Relaxed structures: Cmc21 Si2N2O(110) on R-3c Ga2O3(01-12)

1 cell of Si2N2O(110) on 1 of Ga2O3(01-12), with [001] along [2-1-10]; the film is strained by +2.8% and +2.0% in the plane and −1.5% along its normal. The learned potential PET-MAD placed the film on the substrate, for up to three pairs of terminations. DFT then relaxed up to 6 Å on each side of the interface, with the rest of the substrate held and the rest of the film rigid, and the same atoms of each slab alone.

The strained slab of Cmc21 Si2N2O(110) alone (16 N, 8 O and 16 Si atoms), relaxed in r2SCAN+rVV10:
40
Lattice="4.9855 0 0 0 5.3197 0 0 0 30.24" pbc="T T F"
N 3.274 4.007 6.708
Si 4.774 3.641 7.128
O 0.34 2.142 7.242
N 0.786 4.834 7.779
Si 2.501 4.579 8.064
Si 4.966 0.951 8.343
N 3.263 0.756 8.638
O 2.61 3.44 9.267
Si 2.464 1.879 9.719
N 0.772 1.445 9.797
N 3.268 1.738 11.246
Si 4.955 1.337 11.33
O 0.186 5.134 11.868
N 0.765 2.473 12.384
Si 2.464 2.224 12.705
Si 4.958 3.92 12.936
N 3.261 3.667 13.261
O 2.678 1.011 13.773
Si 2.466 4.804 14.315
N 0.772 4.406 14.397
N 3.264 4.678 15.844
Si 4.958 4.283 15.926
O 0.186 2.758 16.467
N 0.765 0.098 16.983
Si 2.464 5.168 17.303
Si 4.958 1.544 17.534
N 3.261 1.292 17.859
O 2.678 3.955 18.372
Si 2.463 2.43 18.909
N 0.776 2.036 18.99
N 3.266 2.321 20.439
Si 4.958 1.896 20.516
O 0.128 0.339 20.977
N 0.771 3.021 21.59
Si 2.475 2.82 21.892
Si 0.009 4.51 22.171
N 3.281 4.259 22.446
O 2.827 1.627 22.991
Si 2.28 0.126 23.099
N 0.783 5.074 23.534
